Relaxed point defects in La2Te2S (Cmc21)

Each is one defect in a periodic cell, named by the atoms that it adds and removes. Nearby atoms may have rearranged, and its site needn't be the most stable one. Unless it was free, the lattice is the bulk crystal's, which may come from another functional.

One S vacancy (La20S9Te20, charge +2), relaxed in r2SCAN+rVV10:
49
Lattice="-9.0809 0 8.2223 -2.2702 -8.8855 -8.2223 2.2702 -8.8855 8.2223" pbc="T T T"
La -2.26 -10.054 -4.172
Te -4.385 -9.529 -1.656
Te -4.469 -5.412 -0.369
Te -2.274 -14.239 -0.157
La -0.004 -16.863 0.019
La -6.838 -7.941 0.014
La -2.276 -7.966 0.251
La -4.549 -11.944 0.541
La -0.001 -11.993 0.624
La -2.281 -3.165 0.607
S -6.839 -10.548 1.302
S 0.012 -1.752 1.282
S -2.273 -10.583 1.394
Te -4.574 -7.984 2.543
Te -2.138 -16.91 2.601
Te -9.201 -8.017 2.608
Te 0.023 -7.996 2.554
Te -4.6 -12.386 3.813
Te -0.003 -12.511 3.89
Te -9.079 -12.424 3.854
Te -6.754 -3.507 3.872
Te -2.281 -3.54 3.891
La -6.838 -9.788 4.117
La -4.501 -0.878 4.113
La -2.264 -9.81 4.174
La -2.445 -14.529 4.648
La -8.908 -5.646 4.672
La -6.848 -14.633 4.767
La 0.002 -5.752 4.828
La -4.496 -5.744 4.807
S -4.564 -16.055 5.443
S -6.793 -7.183 5.448
S -2.257 -7.212 5.482
Te -4.558 -9.768 6.612
Te 0.002 -9.779 6.615
Te -9.248 -9.596 6.579
Te -6.787 -0.884 6.607
Te -9.163 -5.434 7.877
Te -6.808 -14.257 8.028
Te -4.511 -5.378 8.026
La -6.819 -7.968 8.235
La -2.26 -7.975 8.264
La -4.53 -12.035 8.835
La -6.799 -3.192 8.806
S -6.802 -10.581 9.536
S -2.257 -10.585 9.565
Te -4.538 -8.016 10.74
La -6.794 -9.802 12.349
S -6.815 -7.206 13.693

One S vacancy (La20S9Te20, charge +1, atomic moments summing to 0.3 μB), relaxed in r2SCAN+rVV10:
49
Lattice="-9.0809 0 8.2223 -2.2702 -8.8855 -8.2223 2.2702 -8.8855 8.2223" pbc="T T T"
La -2.25 -9.954 -4.138
Te -4.423 -9.582 -1.652
Te -4.494 -5.394 -0.316
Te -2.274 -14.251 -0.171
La -6.825 -7.95 0.007
La -2.274 -7.929 0.149
La -4.535 -11.954 0.568
La -0.01 -11.987 0.6
La -2.274 -3.159 0.623
S -6.827 -10.557 1.31
S 0.012 -1.74 1.308
S -2.269 -10.549 1.353
Te -4.558 -7.981 2.52
Te 0.013 -7.987 2.538
Te -2.178 -16.918 2.562
Te -9.156 -8.01 2.576
Te -4.535 -12.415 3.834
Te -9.082 -12.411 3.868
Te -0.002 -12.448 3.855
Te -6.828 -3.55 3.885
Te -2.275 -3.525 3.899
La -6.825 -9.789 4.122
La -2.27 -9.812 4.147
La -4.515 -0.889 4.121
La -2.32 -14.602 4.702
La -9.053 -5.724 4.739
La -6.825 -14.628 4.759
La 0.001 -5.751 4.814
La -4.522 -5.741 4.794
S -4.543 -16.055 5.441
S -6.814 -7.174 5.449
S -2.266 -7.208 5.471
Te -4.557 -9.776 6.619
Te 0.002 -9.774 6.621
Te -9.199 -9.616 6.575
Te -6.795 -0.896 6.607
Te -9.127 -5.408 7.938
Te -6.809 -14.248 8.009
Te -4.514 -5.373 8.025
La -9.069 -16.867 8.238
La -6.824 -7.968 8.234
La -2.271 -7.984 8.253
La -6.801 -3.179 8.823
La -4.534 -12.038 8.851
S -6.814 -10.58 9.531
S -2.26 -10.591 9.571
Te -4.536 -8.015 10.738
La -6.81 -9.81 12.34
S -6.807 -7.202 13.684

One Te vacancy (La20S10Te19, charge +2), relaxed in r2SCAN+rVV10:
49
Lattice="-9.0809 0 8.2223 -2.2702 -8.8855 -8.2223 2.2702 -8.8855 8.2223" pbc="T T T"
La -2.278 -9.783 -4.141
S -2.249 -7.167 -2.82
Te -4.545 -9.748 -1.638
Te -2.237 -14.224 -0.251
Te -4.538 -5.405 -0.239
La -6.817 -7.977 -0.024
La -2.265 -7.995 -0.041
La -4.586 -12.042 0.598
La 0.003 -11.991 0.747
La -2.266 -3.385 0.851
S -0.159 -1.629 1.156
S -6.834 -10.58 1.305
S -2.319 -10.607 1.286
Te -2.249 -16.812 2.49
Te -0.003 -8.067 2.507
Te -9.067 -8.005 2.521
Te -4.56 -8.001 2.478
Te -9.119 -12.427 3.832
Te -6.69 -3.543 3.825
Te -4.616 -12.437 3.862
La -2.402 -9.816 3.995
Te -2.284 -3.562 3.98
La -6.826 -9.837 4.113
La -4.483 -0.898 4.077
Te -0.002 -12.141 4.235
La 0.027 -5.77 4.727
La -9.069 -5.683 4.742
La -6.878 -14.681 4.812
La -2.273 -14.579 4.764
La -4.497 -5.871 4.823
S -4.538 -16.056 5.41
S -6.856 -7.2 5.425
S -2.124 -7.362 5.522
Te -9.099 -9.834 6.613
Te -4.525 -9.719 6.596
Te -6.808 -0.863 6.573
Te -6.794 -14.205 8.015
Te -9.061 -5.401 7.991
Te -4.596 -5.363 8.001
La -6.853 -7.988 8.204
La -8.968 -16.709 8.334
La -2.355 -7.805 8.326
La -4.446 -11.994 8.814
La -6.866 -3.092 8.835
S -2.087 -10.502 9.364
S -6.749 -10.604 9.517
Te -4.532 -8.006 10.726
La -6.679 -9.842 12.236
S -6.924 -7.365 13.743

One La vacancy (La19S10Te20, charge -3), loosely relaxed in r2SCAN+rVV10:
49
Lattice="-9.0809 0 8.2223 -2.2702 -8.8855 -8.2223 2.2702 -8.8855 8.2223" pbc="T T T"
La -2.215 -9.828 -4.087
S -2.32 -7.231 -2.764
Te -4.555 -9.84 -1.63
Te -2.313 -14.295 -0.202
Te -4.551 -5.373 -0.245
La 0 -16.775 0.014
La -2.253 -8.084 0.026
La -6.82 -7.954 -0.01
La -2.297 -3.119 0.505
La -4.399 -12.016 0.687
S -6.771 -10.586 1.34
S -0.014 -1.686 1.296
S -2.195 -10.584 1.358
Te -2.251 -16.911 2.521
Te -9.088 -8.01 2.51
Te -4.583 -7.974 2.504
Te 0.002 -7.94 2.532
Te -2.265 -3.538 3.77
Te -9.088 -12.44 3.851
Te -4.563 -12.404 3.907
Te -6.841 -3.528 3.892
La -2.253 -9.821 4.045
Te 0.025 -12.398 4.081
La -4.52 -0.919 4.082
La -6.854 -9.781 4.151
La -2.224 -14.577 4.73
La -4.55 -5.71 4.748
La -9.13 -5.779 4.81
La -6.776 -14.62 4.852
La -0.024 -5.734 4.853
S -4.479 -16.102 5.406
S -2.322 -7.207 5.402
S -6.789 -7.166 5.454
Te -9.085 -9.839 6.612
Te -4.536 -9.78 6.604
Te 0 -9.64 6.63
Te -6.814 -0.883 6.596
Te -6.76 -14.317 8.017
Te -9.06 -5.37 8.016
Te -4.544 -5.337 7.975
La -6.848 -8.065 8.245
La -2.274 -7.928 8.221
La -4.696 -12.008 8.887
La -6.79 -3.119 8.87
S -2.309 -10.594 9.52
S -6.883 -10.566 9.585
Te -4.502 -7.942 10.745
La -6.82 -9.816 12.275
S -6.803 -7.176 13.656

One La vacancy (La19S10Te20, charge -2, atomic moments summing to 0.6 μB), relaxed in r2SCAN+rVV10:
49
Lattice="-9.0809 0 8.2223 -2.2702 -8.8855 -8.2223 2.2702 -8.8855 8.2223" pbc="T T T"
La -2.289 -9.843 -4.143
S -2.263 -7.274 -2.744
Te -4.54 -9.841 -1.634
Te -2.301 -14.305 -0.198
Te -4.566 -5.383 -0.238
La 0.002 -16.781 0.011
La -6.827 -7.972 -0.017
La -2.309 -8.031 0.084
La -2.309 -3.128 0.48
La -4.374 -12.025 0.676
S -6.751 -10.602 1.323
S -2.156 -10.57 1.318
S -0.029 -1.694 1.277
Te -2.259 -16.909 2.516
Te -9.084 -8.031 2.545
Te -4.591 -7.98 2.516
Te -0.001 -7.923 2.529
Te -2.287 -3.562 3.755
Te -9.082 -12.401 3.928
Te -4.53 -12.423 3.901
Te -6.845 -3.52 3.871
La -2.236 -9.822 4.039
Te 0.014 -12.4 4.094
La -6.784 -9.809 4.108
La -4.523 -0.936 4.082
La -2.204 -14.606 4.748
La -9.126 -5.737 4.791
La -4.58 -5.719 4.765
La -6.769 -14.631 4.868
La -0.03 -5.739 4.861
S -4.476 -16.113 5.405
S -2.337 -7.203 5.395
S -6.836 -7.212 5.476
Te -4.546 -9.773 6.593
Te -9.079 -9.681 6.607
Te 0.001 -9.635 6.618
Te -6.821 -0.908 6.598
Te -6.762 -14.337 8.047
Te -9.056 -5.377 8.009
Te -4.544 -5.331 7.983
La -2.273 -7.926 8.212
La -6.785 -7.999 8.305
La -4.701 -11.998 8.873
La -6.792 -3.118 8.9
S -2.316 -10.596 9.507
S -6.924 -10.549 9.529
Te -4.492 -7.958 10.762
La -6.836 -9.815 12.26
S -6.798 -7.182 13.653

One interstitial S atom (La20S11Te20, charge -2), relaxed in r2SCAN+rVV10:
51
Lattice="-9.0809 0 8.2223 -2.2702 -8.8855 -8.2223 2.2702 -8.8855 8.2223" pbc="T T T"
La -2.245 -9.661 -4.025
S -2.21 -7.052 -2.702
Te -4.509 -9.442 -1.489
Te -2.263 -14.241 -0.382
Te -4.647 -5.307 -0.288
La -0.071 -16.879 -0.043
La -6.84 -7.908 0.038
La -2.24 -7.76 0.209
La -4.533 -11.98 0.472
La -0.009 -12.009 0.587
La -2.24 -3.352 1.045
S -6.817 -10.596 1.281
S -2.267 -10.575 1.292
S 0.009 -1.684 1.416
S -2.242 -5.778 2.359
Te -2.251 -16.806 2.507
Te -4.632 -8.187 2.513
Te 0.156 -8.204 2.482
Te -9.083 -7.983 2.499
Te -4.565 -12.459 3.743
Te 0.044 -12.471 3.791
Te -9.109 -12.385 3.886
Te -6.737 -3.505 3.931
La -6.805 -9.853 4.112
La -2.216 -9.903 4.108
La -4.523 -0.812 4.18
La -0.155 -5.731 4.435
Te -2.237 -3.146 4.368
La -4.305 -5.741 4.485
La -6.912 -14.646 4.755
La -2.269 -14.604 4.781
La -8.95 -5.765 4.762
S -4.595 -15.994 5.443
S -6.649 -7.201 5.362
S -2.211 -7.333 5.453
Te -4.497 -9.869 6.6
Te -9.064 -9.692 6.612
Te -6.825 -0.841 6.626
Te 0.02 -9.995 6.682
Te -4.482 -5.366 7.868
Te -8.894 -5.349 7.924
Te -6.842 -14.237 7.975
La -6.742 -7.977 8.163
La -2.228 -8.009 8.213
La -4.498 -12.023 8.926
La -6.802 -3.126 8.856
S -6.778 -10.623 9.519
S -2.223 -10.577 9.647
Te -4.533 -7.991 10.7
La -6.789 -9.869 12.353
S -6.931 -7.213 13.604

One interstitial S atom (La20S11Te20, charge -1, atomic moments summing to 0.6 μB), relaxed in r2SCAN+rVV10:
51
Lattice="-9.0809 0 8.2223 -2.2702 -8.8855 -8.2223 2.2702 -8.8855 8.2223" pbc="T T T"
La -2.196 -9.661 -4.064
S -2.228 -7.077 -2.716
Te -4.506 -9.61 -1.586
Te -2.256 -14.255 -0.336
Te -4.612 -5.343 -0.311
La -0.054 -16.884 -0.037
La -6.834 -7.936 0.009
La -2.232 -7.758 0.178
La -4.52 -12.025 0.554
La -0.004 -12.01 0.573
La -2.239 -3.282 0.914
S -6.8 -10.59 1.285
S -2.261 -10.556 1.278
S 0.018 -1.701 1.402
Te -2.25 -16.858 2.508
Te -4.588 -8.143 2.485
Te 0.112 -8.145 2.482
Te -9.058 -7.977 2.482
S -2.245 -5.537 2.541
Te 0.036 -12.456 3.781
Te -4.562 -12.443 3.789
Te -9.096 -12.384 3.894
Te -6.75 -3.512 3.908
La -2.221 -9.89 4.103
La -6.795 -9.836 4.109
La -4.575 -0.815 4.141
Te -2.242 -3.181 4.441
La -0.109 -5.745 4.544
La -4.361 -5.758 4.571
La -2.263 -14.603 4.736
La -8.983 -5.752 4.747
La -6.886 -14.644 4.754
S -4.571 -16.018 5.434
S -6.687 -7.203 5.365
S -2.222 -7.327 5.471
Te -4.508 -9.85 6.606
Te -9.077 -9.684 6.613
Te -6.822 -0.863 6.623
Te 0.025 -9.961 6.653
Te -4.488 -5.375 7.904
Te -8.935 -5.34 7.918
Te -6.831 -14.254 7.969
La -6.762 -7.975 8.164
La -2.23 -8.019 8.218
La -4.518 -12.049 8.899
La -6.785 -3.145 8.862
S -6.784 -10.61 9.513
S -2.238 -10.602 9.624
Te -4.545 -7.984 10.692
La -6.796 -9.861 12.335
S -6.895 -7.224 13.618

One interstitial Te atom (La20S10Te21, charge -2), relaxed in r2SCAN+rVV10:
51
Lattice="-9.0809 0 8.2223 -2.2702 -8.8855 -8.2223 2.2702 -8.8855 8.2223" pbc="T T T"
La -2.276 -9.744 -3.978
S -2.104 -7.116 -2.627
Te -4.515 -9.7 -1.513
Te -2.257 -14.217 -0.376
Te -4.49 -5.401 -0.113
La -0.045 -16.823 0.012
La -6.791 -7.964 0.087
La -2.236 -7.986 0.178
La -4.587 -12.089 0.646
La -0.038 -11.986 0.68
La -2.165 -3.187 0.682
Te 0.024 -5.561 1.16
S -6.786 -10.601 1.399
S -2.388 -10.625 1.374
S -0.064 -1.556 1.495
Te -9.07 -8.119 2.478
Te -2.256 -16.772 2.563
Te -4.557 -7.987 2.617
Te 0.023 -8.546 2.68
Te -6.589 -3.553 3.705
Te -0.2 -12.496 3.777
Te -4.578 -12.453 3.96
Te -9.051 -12.353 4.031
Te -2.33 -3.479 4.024
La -4.502 -0.895 4.135
La -2.337 -9.89 4.216
La -6.824 -9.781 4.193
La -0.006 -5.838 4.44
La -9.06 -5.635 4.412
La -6.851 -14.674 4.85
La -2.22 -14.673 4.912
La -4.58 -5.78 4.914
S -2.254 -7.188 5.435
S -4.535 -16.051 5.509
S -6.971 -7.127 5.589
Te -9.036 -3.55 6.589
Te -9.09 -9.74 6.708
Te -4.595 -9.655 6.666
Te -0.114 -9.735 6.695
Te -6.686 -0.792 6.696
Te -6.818 -14.244 8.091
Te -4.622 -5.385 8.107
La -2.265 -7.892 8.264
La -6.865 -8.009 8.412
La -4.444 -12 8.796
La -6.934 -3.093 8.953
S -2.209 -10.512 9.541
S -6.736 -10.689 9.622
Te -4.541 -8.034 10.802
La -6.747 -10.05 12.532
S -6.859 -7.258 13.655

One interstitial Te atom (La20S10Te21, charge -1, atomic moments summing to 0.6 μB), loosely relaxed in r2SCAN+rVV10:
51
Lattice="-9.0809 0 8.2223 -2.2702 -8.8855 -8.2223 2.2702 -8.8855 8.2223" pbc="T T T"
La -2.285 -9.743 -3.981
S -2.111 -7.103 -2.657
Te -4.528 -9.729 -1.522
Te -2.262 -14.238 -0.352
Te -4.503 -5.392 -0.131
La -0.046 -16.842 0.019
La -6.786 -7.964 0.078
La -2.276 -8.013 0.134
La -0.032 -12.025 0.643
La -4.561 -12.092 0.668
La -2.221 -3.165 0.715
Te 0.023 -5.623 0.966
S -6.751 -10.587 1.403
S -2.344 -10.625 1.381
S -0.072 -1.596 1.501
Te -9.07 -8.171 2.465
Te -2.261 -16.777 2.564
Te -4.55 -7.98 2.613
Te 0.021 -8.376 2.654
Te -0.139 -12.438 3.792
Te -6.642 -3.526 3.75
Te -9.05 -12.359 4.039
Te -4.566 -12.44 3.967
Te -2.337 -3.484 4.012
La -4.512 -0.884 4.145
La -2.326 -9.862 4.205
La -6.811 -9.784 4.197
La -9.063 -5.677 4.348
La -0.012 -5.771 4.537
La -6.837 -14.676 4.854
La -2.217 -14.637 4.888
La -4.585 -5.773 4.913
S -4.519 -16.047 5.509
S -2.251 -7.18 5.451
S -6.972 -7.125 5.562
Te -9.091 -9.739 6.706
Te -4.571 -9.684 6.658
Te -0.103 -9.731 6.69
Te -9.017 -3.729 6.733
Te -6.716 -0.797 6.693
Te -6.811 -14.267 8.113
Te -4.611 -5.378 8.11
La -2.274 -7.9 8.274
La -6.826 -8.032 8.366
La -4.476 -12.006 8.821
La -6.876 -3.056 9.005
S -6.772 -10.672 9.625
S -2.239 -10.514 9.559
Te -4.56 -8.035 10.811
La -6.764 -10.001 12.518
S -6.865 -7.237 13.665

One interstitial La atom (La21S10Te20, charge +3), loosely relaxed in r2SCAN+rVV10:
51
Lattice="-9.0809 0 8.2223 -2.2702 -8.8855 -8.2223 2.2702 -8.8855 8.2223" pbc="T T T"
La -2.26 -9.912 -4.21
S -2.272 -7.347 -2.881
Te -4.606 -10.018 -1.66
La -2.289 -8.412 -0.284
Te -4.417 -5.441 -0.223
Te -0.145 -5.432 -0.226
Te -2.258 -14.299 -0.029
La -6.834 -8.079 -0.013
La -2.311 -2.892 0.181
La -4.558 -12.109 0.757
La 0.066 -12.137 0.798
S -0.041 -1.732 1.221
S -6.833 -10.665 1.371
S -2.249 -10.713 1.396
La -2.262 -6.086 2.244
Te -2.269 -16.974 2.489
Te -9.051 -8.098 2.508
Te -4.646 -8.083 2.525
Te 0.097 -8.073 2.55
Te -2.311 -3.471 3.709
Te -6.831 -3.577 3.805
Te -9.124 -12.509 3.854
Te -4.494 -12.387 4.004
Te -0.007 -12.349 4.122
La -2.289 -9.845 4.148
La -4.56 -0.945 4.067
La -6.86 -9.911 4.162
La -2.246 -14.703 4.703
La -9.145 -5.785 4.68
La -6.709 -14.618 4.753
La -4.792 -5.706 5.028
S -2.333 -7 5.098
La 0.204 -5.798 5.1
S -4.486 -16.137 5.459
S -6.956 -7.273 5.493
Te -0.041 -9.359 6.485
Te -9.04 -10.018 6.634
Te -4.519 -9.671 6.604
Te -6.782 -0.995 6.615
Te -6.754 -14.309 8.026
Te -4.573 -5.434 8.137
La -8.992 -16.861 8.274
La -6.839 -8.051 8.27
La -2.318 -7.93 8.282
La -4.529 -12.058 8.773
La -6.84 -3.206 8.889
S -2.284 -10.568 9.46
S -6.765 -10.633 9.599
Te -4.54 -8.033 10.745
La -6.711 -9.866 12.384
S -6.634 -7.24 13.698

One interstitial La atom (La21S10Te20, charge +2, atomic moments summing to 0.5 μB), loosely relaxed in r2SCAN+rVV10:
51
Lattice="-9.0809 0 8.2223 -2.2702 -8.8855 -8.2223 2.2702 -8.8855 8.2223" pbc="T T T"
La -2.257 -9.894 -4.171
S -2.265 -7.315 -2.909
Te -4.614 -9.976 -1.656
La -2.233 -8.328 -0.288
Te -4.441 -5.431 -0.216
Te -0.142 -5.441 -0.209
Te -2.264 -14.289 -0.069
La -6.822 -8.079 -0.014
La -2.296 -2.919 0.315
La -4.556 -12.079 0.722
La 0.056 -12.124 0.769
S -0.009 -1.716 1.26
S -6.858 -10.681 1.356
S -2.246 -10.695 1.377
La -2.344 -6.14 2.287
Te -2.267 -16.963 2.48
Te -9.049 -8.061 2.51
Te -4.695 -8.12 2.556
Te 0.095 -8.082 2.556
Te -2.291 -3.44 3.746
Te -9.124 -12.517 3.847
Te -6.833 -3.568 3.802
Te -4.501 -12.399 3.965
Te -0.004 -12.37 4.067
La -2.283 -9.858 4.142
La -4.55 -0.942 4.075
La -6.866 -9.91 4.152
La -2.254 -14.699 4.719
La -6.72 -14.617 4.733
La -9.124 -5.77 4.723
La -4.755 -5.667 5.02
La 0.194 -5.811 5.064
S -2.332 -7.046 5.167
S -4.504 -16.131 5.453
S -6.917 -7.257 5.492
Te -0.024 -9.445 6.503
Te -9.001 -10.016 6.607
Te -4.523 -9.708 6.598
Te -6.785 -0.994 6.617
Te -6.767 -14.308 8.001
Te -4.555 -5.435 8.131
La -2.313 -7.945 8.247
La -9.003 -16.865 8.273
La -6.844 -8.051 8.256
La -4.531 -12.07 8.774
La -6.857 -3.234 8.874
S -2.303 -10.565 9.476
S -6.765 -10.636 9.591
Te -4.541 -8.032 10.737
La -6.717 -9.866 12.376
S -6.641 -7.245 13.696

S in place of one La atom (La19S11Te20, charge +1), loosely relaxed in r2SCAN+rVV10:
50
Lattice="-9.0809 0 8.2223 -2.2702 -8.8855 -8.2223 2.2702 -8.8855 8.2223" pbc="T T T"
La -2.296 -9.858 -4.118
S -2.215 -7.217 -2.837
Te -4.463 -9.772 -1.574
Te -4.598 -5.331 -0.281
Te -2.287 -14.3 -0.069
La -6.814 -7.984 -0.035
La -2.252 -7.774 -0.02
La -0.005 -16.832 0.061
La -4.411 -12.038 0.655
S -0.007 -11.416 0.734
La -2.325 -3.158 0.712
S -6.74 -10.631 1.302
S -1.862 -10.451 1.307
S -0.024 -1.733 1.339
Te -4.42 -8.184 2.443
Te -2.29 -17.004 2.516
Te -9.054 -8.127 2.502
Te -0.013 -7.793 2.55
Te -0.027 -12.335 3.634
Te -6.849 -3.515 3.832
Te -9.064 -12.405 3.938
Te -4.493 -12.417 3.879
Te -2.339 -3.565 3.923
La -6.769 -9.895 4.087
La -4.559 -0.99 4.118
La -2.193 -9.794 4.21
La -9.097 -5.711 4.569
La -2.255 -14.659 4.675
La -4.572 -5.83 4.738
La -6.81 -14.685 4.818
La -0.017 -5.668 4.952
S -4.511 -16.134 5.363
S -6.898 -7.248 5.372
S -2.295 -7.212 5.474
Te -4.627 -9.74 6.645
Te -6.83 -0.904 6.616
Te -0.027 -9.832 6.653
Te -9.086 -9.749 6.779
Te -9.09 -5.272 7.822
Te -6.789 -14.303 8.025
Te -4.513 -5.328 7.97
La -6.871 -7.77 8.22
La -2.298 -7.967 8.259
La -4.682 -12.032 8.845
La -6.792 -3.123 8.909
S -2.361 -10.626 9.54
S -7.246 -10.455 9.538
Te -4.695 -8.165 10.693
La -6.909 -9.783 12.438
S -6.838 -7.19 13.727

S in place of one La atom (La19S11Te20, charge +3), relaxed in r2SCAN+rVV10:
50
Lattice="-9.0809 0 8.2223 -2.2702 -8.8855 -8.2223 2.2702 -8.8855 8.2223" pbc="T T T"
La -2.378 -9.652 -4.01
S -2.296 -7.061 -2.795
Te -4.606 -9.552 -1.602
Te -2.399 -14.198 -0.245
Te -4.626 -5.262 -0.196
La -2.275 -7.887 -0.015
La -6.786 -7.811 0.015
La -4.629 -11.963 0.511
La -0.254 -12.098 0.711
La -2.184 -3.436 0.837
S -2.399 -10.495 1.246
S -6.939 -10.449 1.215
S 0.045 -1.606 1.357
Te -9.172 -7.916 2.176
Te -0.042 -7.982 2.444
Te -4.591 -7.859 2.508
Te -2.282 -16.745 2.606
Te -4.645 -12.352 3.744
Te -9.145 -12.294 3.783
La -6.885 -14.734 3.933
La -2.39 -9.778 3.984
Te -0.216 -12.23 4.088
La -6.799 -9.791 4.07
Te -2.207 -3.528 4.06
La -4.4 -0.806 4.113
Te -6.636 -3.435 4.191
La -9.136 -5.655 4.698
La -2.463 -14.585 4.832
La 0.182 -5.776 4.818
La -4.415 -5.892 5.007
S -6.879 -7.179 5.376
S -4.911 -15.943 5.507
S -2.089 -7.31 5.459
Te -6.982 -1.449 6.174
Te -9.162 -9.824 6.594
Te -4.496 -9.74 6.556
Te 0.499 -10.098 6.673
Te -8.998 -5.425 7.933
La -6.886 -8.096 8.121
S 2.187 -8.975 8.161
La -2.048 -8.007 8.219
Te -4.523 -5.516 8.293
La -6.758 -3.273 8.835
La -4.328 -11.721 9.02
S -6.91 -10.833 9.428
Te -6.7 -14.141 9.615
S -1.928 -10.567 9.565
Te -4.496 -8.489 10.464
La -6.917 -9.758 12.136
S -6.571 -7.191 13.482

S in place of one La atom (La19S11Te20, charge -1), loosely relaxed in r2SCAN+rVV10:
50
Lattice="-9.0809 0 8.2223 -2.2702 -8.8855 -8.2223 2.2702 -8.8855 8.2223" pbc="T T T"
La -2.337 -9.907 -4.125
S -2.179 -7.361 -2.707
Te -4.556 -9.897 -1.607
Te -4.558 -5.428 -0.253
Te -2.297 -14.321 -0.142
La -6.822 -8.08 -0.009
La -0.019 -16.821 0.055
La -2.344 -8.022 0.145
La -2.339 -3.14 0.51
La -4.358 -12.042 0.753
S -0.064 -1.726 1.309
S -6.743 -10.652 1.394
S -2.195 -10.538 1.382
Te -2.291 -16.977 2.534
Te -4.634 -7.966 2.534
Te -9.112 -8.128 2.555
Te 0.011 -7.913 2.551
Te -6.904 -3.509 3.698
Te -2.315 -3.575 3.759
Te -4.52 -12.45 4.02
Te -9.091 -12.41 4.002
Te -0.037 -12.387 4.027
La -2.284 -9.798 4.078
La -4.572 -1.002 4.066
La -6.798 -9.808 4.151
La -9.146 -5.698 4.677
La -2.188 -14.696 4.76
La -4.608 -5.69 4.752
La -6.775 -14.688 4.855
La -0.04 -5.741 4.909
S -4.497 -16.178 5.394
S -2.362 -7.17 5.415
S -6.881 -7.135 5.428
Te -4.599 -9.654 6.595
Te -0.048 -9.653 6.64
Te -6.853 -0.984 6.606
Te -9.066 -9.649 6.764
Te -9.087 -5.321 7.945
Te -4.543 -5.296 8.001
Te -6.694 -14.509 8.07
S -8.089 -11.471 8.153
La -2.298 -7.923 8.226
La -6.809 -7.713 8.243
La -4.653 -12.09 8.633
La -6.811 -3.111 8.973
S -2.374 -10.622 9.458
S -6.828 -10.406 9.452
Te -4.642 -8.079 10.744
La -6.919 -9.822 12.423
S -6.815 -7.203 13.709

S in place of one La atom (La19S11Te20, charge -3), relaxed in r2SCAN+rVV10:
50
Lattice="-9.0809 0 8.2223 -2.2702 -8.8855 -8.2223 2.2702 -8.8855 8.2223" pbc="T T T"
La -2.216 -9.881 -4.168
S -2.143 -7.31 -2.847
Te -4.57 -9.76 -1.715
Te -2.369 -14.252 -0.247
Te -4.589 -5.511 -0.079
La -2.195 -8.118 -0.045
La -6.885 -8.021 -0.002
La -2.293 -3.085 0.252
La -4.415 -11.955 0.665
S -0.034 -1.677 1.207
S -6.843 -10.636 1.313
S -2.123 -10.63 1.259
Te -2.267 -16.923 2.427
Te 0.053 -7.86 2.419
Te -4.558 -8.167 2.463
Te -9.118 -7.978 2.471
Te -2.287 -3.573 3.644
Te -4.449 -12.498 3.842
Te -9.144 -12.431 3.772
Te -6.718 -3.471 3.79
La -2.092 -9.906 3.945
La -4.516 -0.995 3.963
La -6.893 -9.783 4.112
La -9.255 -5.447 4.527
La -4.608 -5.799 4.592
La -6.779 -14.493 4.753
La -0.068 -5.739 4.827
La -2.347 -15.037 4.934
Te -0.538 -12.548 5.202
S -2.351 -7.259 5.273
S -6.973 -7.087 5.292
S -4.74 -16.246 5.401
Te 0.101 -9.421 6.548
Te -9.052 -9.947 6.592
Te -4.61 -9.765 6.553
Te -6.851 -0.945 6.567
Te -9.07 -5.366 7.817
Te -4.558 -5.304 7.797
Te -6.735 -14.282 7.969
La -6.907 -7.982 8.077
La -2.303 -7.878 8.096
La -9.046 -16.713 8.212
La -4.59 -12.066 8.786
La -6.846 -3.179 8.802
S -2.282 -10.562 9.364
S -6.88 -10.671 9.601
Te -4.507 -7.877 10.611
S -8.178 -11.707 11.186
La -6.674 -9.597 12.262
S -6.749 -7.026 13.647

S in place of one La atom (La19S11Te20, charge +4, atomic moments summing to 0.6 μB), relaxed in r2SCAN+rVV10:
50
Lattice="-9.0809 0 8.2223 -2.2702 -8.8855 -8.2223 2.2702 -8.8855 8.2223" pbc="T T T"
La -2.333 -9.642 -4.022
S -2.31 -7.055 -2.818
Te -4.602 -9.518 -1.642
Te -4.616 -5.259 -0.167
Te -2.34 -14.404 -0.011
La -2.276 -7.884 -0.025
La -6.791 -7.806 0.005
La -4.642 -11.967 0.472
La -0.221 -12.082 0.738
La -2.167 -3.445 0.869
S -6.921 -10.459 1.188
S -2.404 -10.511 1.21
S 0.039 -1.598 1.36
Te -9.173 -7.925 2.173
Te -2.289 -16.564 2.444
Te -0.048 -7.981 2.454
Te -4.596 -7.86 2.492
Te -4.643 -12.356 3.69
Te -9.168 -12.307 3.771
La -6.885 -14.719 3.917
La -2.41 -9.777 3.961
Te -0.217 -12.215 4.092
La -6.793 -9.801 4.054
Te -2.17 -3.513 4.12
La -4.416 -0.773 4.113
Te -6.635 -3.412 4.22
La -9.131 -5.656 4.707
La 0.194 -5.831 4.849
La -2.466 -14.521 4.876
La -4.429 -5.869 4.974
S -6.872 -7.189 5.367
S -4.895 -15.928 5.483
S -2.112 -7.302 5.456
Te -6.964 -1.408 6.178
Te -4.514 -9.812 6.55
Te -9.167 -9.836 6.586
Te 0.489 -10.102 6.687
Te -8.998 -5.431 7.933
La -6.884 -8.097 8.108
S 2.178 -8.97 8.166
La -2.16 -8.08 8.175
Te -4.529 -5.519 8.264
La -6.764 -3.269 8.819
La -4.321 -11.733 9.058
S -6.905 -10.83 9.442
Te -6.689 -14.149 9.623
S -1.91 -10.57 9.61
Te -4.514 -8.491 10.47
La -6.923 -9.754 12.154
S -6.55 -7.185 13.505
